Relaxed structures: Fm-3m LiCl(100) on P-3m1 La2O2S(01-11)

10 cells of LiCl(100) on 4 of La2O2S(01-11), with [01-3] along [2-1-10]; the film is strained by +0.6% and −3.4% in the plane and +1.2% along its normal. The learned potential PET-MAD placed the film on the substrate, for up to three pairs of terminations. DFT then relaxed up to 6 Å on each side of the interface, with the rest of the substrate held and the rest of the film rigid, and the same atoms of each slab alone.

The interface (80 Cl, 48 La, 80 Li, 48 O and 24 S atoms), relaxed in r2SCAN+rVV10:
280
Lattice="-8.0848 0 0 0 -15.5305 0 0 0 51.2" pbc="T T F"
O -4.046 -12.027 6.802
O -0.003 -12.027 6.802
O -6.067 -4.262 6.802
O -2.024 -4.262 6.802
La -6.069 -13.11 7.335
La -2.027 -13.11 7.335
La -4.048 -5.344 7.335
La -0.005 -5.344 7.335
S -4.045 -15.466 7.386
S -0.003 -15.466 7.386
S -6.066 -7.701 7.386
S -2.024 -7.701 7.386
La -4.045 -9.938 7.752
La -0.002 -9.938 7.752
La -6.066 -2.172 7.752
La -2.024 -2.172 7.752
O -6.064 -10.972 8.503
O -2.022 -10.972 8.503
O -4.043 -3.207 8.503
O -0.001 -3.207 8.503
O -6.065 -13.623 9.674
O -2.023 -13.623 9.674
O -4.044 -5.858 9.674
O -0.002 -5.858 9.674
La -4.045 -14.721 10.405
La -0.003 -14.721 10.405
La -6.066 -6.956 10.405
La -2.024 -6.956 10.405
S -4.045 -9.218 10.613
S -0.003 -9.218 10.613
S -6.066 -1.452 10.613
S -2.024 -1.452 10.613
La -6.065 -11.485 10.802
La -2.022 -11.485 10.802
La -4.043 -3.719 10.802
La -0.001 -3.719 10.802
O -4.042 -12.569 11.513
O 0 -12.569 11.513
O -6.064 -4.803 11.513
O -2.021 -4.803 11.513
O -4.042 -15.21 12.793
O 0 -15.21 12.793
O -6.064 -7.445 12.793
O -2.021 -7.445 12.793
La -4.042 -8.537 13.549
La 0 -8.537 13.549
La -6.064 -0.771 13.549
La -2.021 -0.771 13.549
S -6.064 -10.796 13.715
S -2.021 -10.796 13.715
S -4.042 -3.03 13.715
S 0 -3.03 13.715
La -4.042 -13.055 13.882
La 0 -13.055 13.882
La -6.064 -5.289 13.882
La -2.021 -5.289 13.882
O -6.064 -14.147 14.637
O -2.021 -14.147 14.637
O -4.042 -6.382 14.637
O 0 -6.382 14.637
O -4.042 -9.023 15.918
O 0 -9.023 15.918
O -6.064 -1.258 15.918
O -2.021 -1.258 15.918
La -6.064 -10.115 16.674
La -2.021 -10.115 16.674
La -4.042 -2.35 16.674
La 0 -2.35 16.674
S -4.042 -12.374 16.84
S 0 -12.374 16.84
S -6.064 -4.609 16.84
S -2.021 -4.609 16.84
La -6.064 -14.633 17.007
La -2.021 -14.633 17.007
La -4.042 -6.868 17.007
La 0 -6.868 17.007
O -6.064 -7.96 17.762
O -2.021 -7.96 17.762
O -4.042 -0.195 17.762
O 0 -0.195 17.762
O -2.014 -10.597 19.038
O -8.076 -2.83 19.046
O -4.062 -2.825 19.047
O -6.053 -10.603 19.053
La -8.075 -11.701 19.793
La -4.02 -11.699 19.791
La -6.074 -3.927 19.799
La -2.035 -3.942 19.763
S -6.046 -13.956 20
S -2.006 -13.969 19.98
S -4.059 -6.187 19.974
S -0.009 -6.189 19.972
La -8.077 -0.693 20.147
La -6.056 -8.463 20.174
La -2.021 -8.459 20.151
La -4.048 -0.686 20.156
O -2.025 -1.774 20.844
O -4.013 -9.568 20.915
O -0.016 -9.562 20.901
O -6.062 -1.785 20.935
O -8.062 -12.256 22.118
O -3.955 -12.235 22.121
O -2.086 -4.46 22.084
O -6.126 -4.433 22.153
La -1.958 -13.281 22.919
La -5.986 -13.233 22.882
La -4.094 -5.481 22.886
La -0.045 -5.54 22.875
S -6.067 -7.722 23.071
S -2.063 -7.738 23.139
S -3.994 -15.482 23.226
La -8.031 -10.076 23.248
La -2.068 -2.293 23.173
S -8.065 -0.051 23.151
La -3.993 -10.088 23.264
La -6.138 -2.319 23.302
O -6.021 -11.074 23.587
O -4.095 -3.287 23.823
O -1.937 -11.18 23.906
O -0.141 -3.435 23.885
Li -2.349 -7.295 25.497
Li -0.141 -0.314 25.624
Li -0.429 -3.718 25.734
Li -4.049 -3.255 25.708
Li -3.624 -15.015 25.771
Li -1.877 -11.504 25.791
Cl -4.324 -12.436 25.901
Cl -3.721 -5.518 25.947
Cl -1.232 -13.851 25.977
Cl -0.301 -6.174 25.963
Cl -2.105 -1.833 26.179
Cl -5.948 -15.453 26.267
Cl -7.492 -10.992 26.438
Cl -6.35 -3.31 26.361
Cl -2.397 -9.322 26.536
Cl -5.684 -8.144 26.604
Li -6.579 -13.208 26.707
Li -6.04 -5.789 26.656
Li -5.144 -10.363 26.778
Li -7.971 -8.624 26.818
Li -5.637 -0.228 28.825
Cl -3.23 -14.913 28.889
Cl -6.468 -13.336 29.033
Li -2.411 -9.451 29.043
Li -5.474 -7.921 29.04
Cl -6.35 -5.598 29.037
Cl -1.468 -4.043 28.961
Li -7.077 -3.197 28.968
Li -2.313 -1.722 29.015
Cl -8.042 -0.907 28.995
Li -0.882 -14.166 29.089
Cl -1.623 -11.822 29.083
Li -7.386 -11.042 29.12
Cl -4.822 -10.338 29.102
Cl -8.062 -8.658 29.134
Cl -3.141 -7.117 29.145
Cl -4.677 -2.494 29.108
Li -3.948 -12.639 29.177
Li -0.779 -6.308 29.204
Li -3.851 -4.803 29.194
Li -3.168 -14.912 31.635
Cl -0.743 -14.136 31.635
Li -6.402 -13.359 31.635
Cl -3.977 -12.583 31.635
Li -1.551 -11.806 31.635
Cl -7.211 -11.03 31.635
Li -4.785 -10.253 31.635
Cl -2.36 -9.477 31.635
Li -8.019 -8.7 31.635
Cl -5.594 -7.924 31.635
Li -3.168 -7.147 31.635
Cl -0.743 -6.371 31.635
Li -6.402 -5.594 31.635
Cl -3.977 -4.818 31.635
Li -1.551 -4.041 31.635
Cl -7.211 -3.265 31.635
Li -4.785 -2.488 31.635
Cl -2.36 -1.712 31.635
Li -8.019 -0.935 31.635
Cl -5.594 -0.158 31.635
Cl -3.168 -14.912 34.206
Li -0.743 -14.136 34.206
Cl -6.402 -13.359 34.206
Li -3.977 -12.583 34.206
Cl -1.551 -11.806 34.206
Li -7.211 -11.03 34.206
Cl -4.785 -10.253 34.206
Li -2.36 -9.477 34.206
Cl -8.019 -8.7 34.206
Li -5.594 -7.924 34.206
Cl -3.168 -7.147 34.206
Li -0.743 -6.371 34.206
Cl -6.402 -5.594 34.206
Li -3.977 -4.818 34.206
Cl -1.551 -4.041 34.206
Li -7.211 -3.265 34.206
Cl -4.785 -2.488 34.206
Li -2.36 -1.712 34.206
Cl -8.019 -0.935 34.206
Li -5.594 -0.158 34.206
Li -3.168 -14.912 36.778
Cl -0.743 -14.136 36.778
Li -6.402 -13.359 36.778
Cl -3.977 -12.583 36.778
Li -1.551 -11.806 36.778
Cl -7.211 -11.03 36.778
Li -4.785 -10.253 36.778
Cl -2.36 -9.477 36.778
Li -8.019 -8.7 36.778
Cl -5.594 -7.924 36.778
Li -3.168 -7.147 36.778
Cl -0.743 -6.371 36.778
Li -6.402 -5.594 36.778
Cl -3.977 -4.818 36.778
Li -1.551 -4.041 36.778
Cl -7.211 -3.265 36.778
Li -4.785 -2.488 36.778
Cl -2.36 -1.712 36.778
Li -8.019 -0.935 36.778
Cl -5.594 -0.158 36.778
Cl -3.168 -14.912 39.35
Li -0.743 -14.136 39.35
Cl -6.402 -13.359 39.35
Li -3.977 -12.583 39.35
Cl -1.551 -11.806 39.35
Li -7.211 -11.03 39.35
Cl -4.785 -10.253 39.35
Li -2.36 -9.477 39.35
Cl -8.019 -8.7 39.35
Li -5.594 -7.924 39.35
Cl -3.168 -7.147 39.35
Li -0.743 -6.371 39.35
Cl -6.402 -5.594 39.35
Li -3.977 -4.818 39.35
Cl -1.551 -4.041 39.35
Li -7.211 -3.265 39.35
Cl -4.785 -2.488 39.35
Li -2.36 -1.712 39.35
Cl -8.019 -0.935 39.35
Li -5.594 -0.158 39.35
Cl -0.743 -14.136 41.893
Cl -3.977 -12.583 41.893
Cl -7.211 -11.03 41.893
Cl -2.36 -9.477 41.893
Cl -5.594 -7.924 41.893
Cl -0.743 -6.371 41.893
Cl -3.977 -4.818 41.893
Cl -7.211 -3.265 41.893
Cl -2.36 -1.712 41.893
Cl -5.594 -0.159 41.893
Li -3.157 -14.906 41.96
Li -6.391 -13.353 41.96
Li -1.54 -11.8 41.96
Li -4.774 -10.247 41.96
Li -8.008 -8.694 41.96
Li -3.157 -7.141 41.96
Li -6.391 -5.588 41.96
Li -1.54 -4.035 41.96
Li -4.774 -2.482 41.96
Li -8.008 -0.928 41.96
Li -0.739 -14.132 44.337
Li -3.973 -12.579 44.337
Li -7.207 -11.026 44.337
Li -2.356 -9.473 44.337
Li -5.59 -7.92 44.337
Li -0.739 -6.367 44.337
Li -3.973 -4.814 44.337
Li -7.207 -3.261 44.337
Li -2.356 -1.708 44.337
Li -5.59 -0.154 44.337
Cl -3.166 -14.912 44.519
Cl -6.399 -13.359 44.519
Cl -1.549 -11.806 44.519
Cl -4.782 -10.253 44.519
Cl -8.017 -8.7 44.519
Cl -3.166 -7.147 44.519
Cl -6.399 -5.594 44.519
Cl -1.549 -4.04 44.519
Cl -4.782 -2.487 44.519
Cl -8.017 -0.934 44.519

The strained slab of Fm-3m LiCl(100) alone (80 Cl and 80 Li atoms), relaxed in r2SCAN+rVV10:
160
Lattice="-8.0848 0 0 0 -15.5305 0 0 0 32" pbc="T T F"
Cl -0.714 -14.073 6.969
Cl -3.954 -12.522 6.972
Cl -7.186 -10.97 6.973
Cl -2.338 -9.421 6.975
Cl -5.567 -7.861 6.972
Cl -0.72 -6.317 6.972
Cl -3.948 -4.751 6.972
Cl -7.191 -3.208 6.97
Cl -2.33 -1.649 6.971
Cl -5.569 -0.102 6.973
Li -3.138 -14.848 7.167
Li -6.373 -13.294 7.164
Li -1.528 -11.743 7.165
Li -4.755 -10.189 7.165
Li -7.995 -8.64 7.162
Li -3.134 -7.077 7.165
Li -6.369 -5.53 7.163
Li -1.513 -3.976 7.165
Li -4.749 -2.419 7.165
Li -7.985 -0.87 7.164
Li -0.715 -14.075 9.518
Li -3.951 -12.524 9.52
Li -7.18 -10.968 9.517
Li -2.334 -9.418 9.514
Li -5.568 -7.864 9.513
Li -0.715 -6.312 9.516
Li -3.95 -4.759 9.515
Li -7.186 -3.205 9.52
Li -2.329 -1.651 9.518
Li -5.566 -0.101 9.522
Cl -3.143 -14.856 9.599
Cl -6.376 -13.303 9.599
Cl -1.524 -11.749 9.599
Cl -4.759 -10.195 9.6
Cl -7.993 -8.643 9.599
Cl -3.141 -7.09 9.601
Cl -6.377 -5.535 9.597
Cl -1.525 -3.984 9.598
Cl -4.759 -2.432 9.598
Cl -7.993 -0.876 9.599
Li -3.142 -14.855 12.147
Cl -0.717 -14.078 12.147
Li -6.376 -13.302 12.147
Cl -3.951 -12.525 12.147
Li -1.526 -11.749 12.147
Cl -7.185 -10.972 12.147
Li -4.759 -10.195 12.147
Cl -2.334 -9.419 12.147
Li -7.993 -8.642 12.147
Cl -5.568 -7.866 12.147
Li -3.142 -7.089 12.147
Cl -0.717 -6.313 12.147
Li -6.376 -5.536 12.147
Cl -3.951 -4.76 12.147
Li -1.526 -3.983 12.147
Cl -7.185 -3.207 12.147
Li -4.759 -2.43 12.147
Cl -2.334 -1.654 12.147
Li -7.993 -0.877 12.147
Cl -5.568 -0.101 12.147
Cl -3.142 -14.855 14.719
Li -0.717 -14.078 14.719
Cl -6.376 -13.302 14.719
Li -3.951 -12.525 14.719
Cl -1.526 -11.749 14.719
Li -7.185 -10.972 14.719
Cl -4.759 -10.195 14.719
Li -2.334 -9.419 14.719
Cl -7.993 -8.642 14.719
Li -5.568 -7.866 14.719
Cl -3.142 -7.089 14.719
Li -0.717 -6.313 14.719
Cl -6.376 -5.536 14.719
Li -3.951 -4.76 14.719
Cl -1.526 -3.983 14.719
Li -7.185 -3.207 14.719
Cl -4.759 -2.43 14.719
Li -2.334 -1.654 14.719
Cl -7.993 -0.877 14.719
Li -5.568 -0.101 14.719
Li -3.142 -14.855 17.29
Cl -0.717 -14.078 17.29
Li -6.376 -13.302 17.29
Cl -3.951 -12.525 17.29
Li -1.526 -11.749 17.29
Cl -7.185 -10.972 17.29
Li -4.759 -10.195 17.29
Cl -2.334 -9.419 17.29
Li -7.993 -8.642 17.29
Cl -5.568 -7.866 17.29
Li -3.142 -7.089 17.29
Cl -0.717 -6.313 17.29
Li -6.376 -5.536 17.29
Cl -3.951 -4.76 17.29
Li -1.526 -3.983 17.29
Cl -7.185 -3.207 17.29
Li -4.759 -2.43 17.29
Cl -2.334 -1.654 17.29
Li -7.993 -0.877 17.29
Cl -5.568 -0.101 17.29
Cl -3.142 -14.855 19.862
Li -0.717 -14.078 19.862
Cl -6.376 -13.302 19.862
Li -3.951 -12.525 19.862
Cl -1.526 -11.749 19.862
Li -7.185 -10.972 19.862
Cl -4.759 -10.195 19.862
Li -2.334 -9.419 19.862
Cl -7.993 -8.642 19.862
Li -5.568 -7.866 19.862
Cl -3.142 -7.089 19.862
Li -0.717 -6.313 19.862
Cl -6.376 -5.536 19.862
Li -3.951 -4.76 19.862
Cl -1.526 -3.983 19.862
Li -7.185 -3.207 19.862
Cl -4.759 -2.43 19.862
Li -2.334 -1.654 19.862
Cl -7.993 -0.877 19.862
Li -5.568 -0.101 19.862
Cl -0.717 -14.079 22.405
Cl -3.951 -12.525 22.405
Cl -7.185 -10.972 22.405
Cl -2.334 -9.419 22.405
Cl -5.568 -7.866 22.405
Cl -0.717 -6.313 22.405
Cl -3.951 -4.76 22.405
Cl -7.185 -3.207 22.405
Cl -2.334 -1.654 22.405
Cl -5.568 -0.101 22.405
Li -3.131 -14.848 22.472
Li -6.365 -13.295 22.472
Li -1.514 -11.742 22.472
Li -4.748 -10.189 22.472
Li -7.982 -8.636 22.472
Li -3.131 -7.083 22.472
Li -6.365 -5.53 22.472
Li -1.514 -3.977 22.472
Li -4.748 -2.424 22.472
Li -7.982 -0.871 22.472
Li -0.713 -14.074 24.849
Li -3.947 -12.521 24.849
Li -7.181 -10.968 24.849
Li -2.33 -9.415 24.849
Li -5.564 -7.862 24.849
Li -0.713 -6.309 24.849
Li -3.947 -4.756 24.849
Li -7.181 -3.203 24.849
Li -2.33 -1.65 24.849
Li -5.564 -0.097 24.849
Cl -3.14 -14.854 25.031
Cl -6.374 -13.301 25.031
Cl -1.523 -11.748 25.031
Cl -4.757 -10.195 25.031
Cl -7.991 -8.642 25.031
Cl -3.14 -7.089 25.031
Cl -6.374 -5.536 25.031
Cl -1.523 -3.983 25.031
Cl -4.757 -2.43 25.031
Cl -7.991 -0.877 25.031
